Relaxed structures from a DFT study of gaseous IrF6; name: iridium hexafluoride

They can include metastable forms and fragments. An ion may have rearranged or come apart. Learned potentials proposed many of the starting structures.

The cation of IrF6 (6 F and 1 Ir atoms, charge +1, triplet), relaxed in ωB97X-D3(BJ):
7
pbc="F F F"
Ir 0 0 0
F -1.331 0.925 -0.812
F -0.548 -1.497 -0.809
F 0.547 1.498 0.808
F 1.332 -0.925 0.812
F 1.083 0.348 -1.379
F -1.082 -0.349 1.38

The anion of IrF6 (6 F and 1 Ir atoms, charge -1, triplet), relaxed in ωB97X-D3(BJ):
7
pbc="F F F"
Ir 0 0 0
F -1.519 0.823 -0.794
F -0.479 -1.621 -0.763
F 0.479 1.62 0.763
F 1.52 -0.822 0.794
F 1.034 0.418 -1.54
F -1.034 -0.418 1.541
